Relaxed structures: Fm-3m Ir(100) on Fm-3m TiC(100)

5 cells of Ir(100) on 4 of TiC(100), with [031] along [011]; the film is strained by +1.0% and +1.0% in the plane and −0.6% along its normal. The learned potential PET-MAD placed the film on the substrate, for up to three pairs of terminations. DFT then relaxed up to 6 Å on each side of the interface, with the rest of the substrate held and the rest of the film rigid, and the same atoms of each slab alone.

The interface (C24Ir35Ti24), relaxed in r2SCAN+rVV10:
83
Lattice="6.1178 0 0 0 6.1178 0 0 0 38.4" pbc="T T F"
C 3.058 0 7.077
C 6.117 0 7.077
C 3.058 3.059 7.077
C 6.117 3.059 7.077
Ti 1.528 1.53 7.177
Ti 4.587 1.53 7.177
Ti 1.528 4.589 7.177
Ti 4.587 4.589 7.177
Ti 3.058 0.002 9.267
Ti 6.117 0.002 9.267
C 1.528 1.529 9.25
C 4.587 1.529 9.25
Ti 3.058 3.061 9.267
Ti 6.117 3.061 9.267
C 1.528 4.588 9.25
C 4.587 4.588 9.25
Ti 1.528 1.532 11.411
Ti 4.587 1.532 11.411
C 0 3.058 11.403
C 3.059 3.058 11.403
Ti 1.528 4.591 11.411
Ti 4.587 4.591 11.411
C 0 6.117 11.403
C 3.059 6.117 11.403
Ti 0 0 13.564
Ti 3.058 0 13.564
C 1.531 1.527 13.573
C 4.59 1.531 13.572
Ti 0 3.059 13.564
Ti 3.058 3.059 13.571
C 1.527 4.586 13.573
C 4.586 4.59 13.573
Ti 1.541 1.52 15.715
Ti 4.596 1.54 15.714
C -0.001 3.058 15.711
C 3.058 3.058 15.725
Ti 1.521 4.576 15.715
Ti 4.577 4.596 15.715
C 0 6.117 15.728
C 3.059 6.116 15.711
Ti 0.001 -0.001 17.845
Ti 3.058 3.056 17.827
Ti 6.116 3.058 17.775
Ti 3.06 6.115 17.775
C 1.586 1.485 17.939
C 4.631 1.584 17.936
C 1.487 4.529 17.941
C 4.531 4.628 17.939
Ir 2.265 1.305 19.921
Ir 4.8 2.255 19.92
Ir 1.315 3.838 19.923
Ir 3.848 4.791 19.922
Ir 6.116 6.105 20.327
Ir 4.22 0.596 21.933
Ir 0.605 1.884 21.933
Ir 3.058 3.046 21.865
Ir 5.509 4.207 21.932
Ir 1.897 5.499 21.932
Ir 2.441 1.223 23.829
Ir 4.881 2.43 23.83
Ir 1.234 3.663 23.829
Ir 3.674 4.87 23.829
Ir 6.117 6.105 23.796
Ir 4.281 0.599 25.723
Ir 0.61 1.823 25.723
Ir 3.057 3.046 25.723
Ir 5.504 4.27 25.723
Ir 1.834 5.494 25.723
Ir 2.446 1.211 27.642
Ir 4.893 2.434 27.642
Ir 1.223 3.658 27.642
Ir 3.67 4.881 27.642
Ir 6.117 6.105 27.642
Ir 4.284 0.597 29.558
Ir 0.614 1.821 29.558
Ir 3.061 3.044 29.558
Ir 5.508 4.268 29.558
Ir 1.837 5.492 29.558
Ir 2.453 1.208 31.362
Ir 4.9 2.432 31.362
Ir 1.229 3.655 31.362
Ir 3.676 4.879 31.362
Ir 0.005 6.102 31.362

The strained slab of Fm-3m Ir(100) alone (Ir35), relaxed in r2SCAN+rVV10:
35
Lattice="6.1178 0 0 0 6.1178 0 0 0 25.6" pbc="T T F"
Ir 2.446 1.202 7.179
Ir 4.893 2.426 7.179
Ir 1.222 3.65 7.179
Ir 3.669 4.873 7.179
Ir 6.116 6.097 7.179
Ir 4.281 0.591 8.976
Ir 0.611 1.814 8.976
Ir 3.058 3.038 8.976
Ir 5.505 4.261 8.976
Ir 1.834 5.485 8.976
Ir 2.446 1.202 10.895
Ir 4.893 2.426 10.895
Ir 1.222 3.65 10.895
Ir 3.67 4.873 10.895
Ir 6.117 6.097 10.895
Ir 4.281 0.591 12.799
Ir 0.61 1.814 12.799
Ir 3.057 3.038 12.799
Ir 5.504 4.261 12.799
Ir 1.834 5.485 12.799
Ir 2.446 1.202 14.717
Ir 4.893 2.426 14.717
Ir 1.222 3.649 14.717
Ir 3.67 4.873 14.717
Ir 6.117 6.096 14.717
Ir 4.284 0.589 16.634
Ir 0.613 1.812 16.634
Ir 3.061 3.036 16.634
Ir 5.508 4.26 16.634
Ir 1.837 5.483 16.634
Ir 2.452 1.2 18.438
Ir 4.899 2.423 18.438
Ir 1.229 3.647 18.438
Ir 3.676 4.87 18.438
Ir 0.005 6.094 18.438
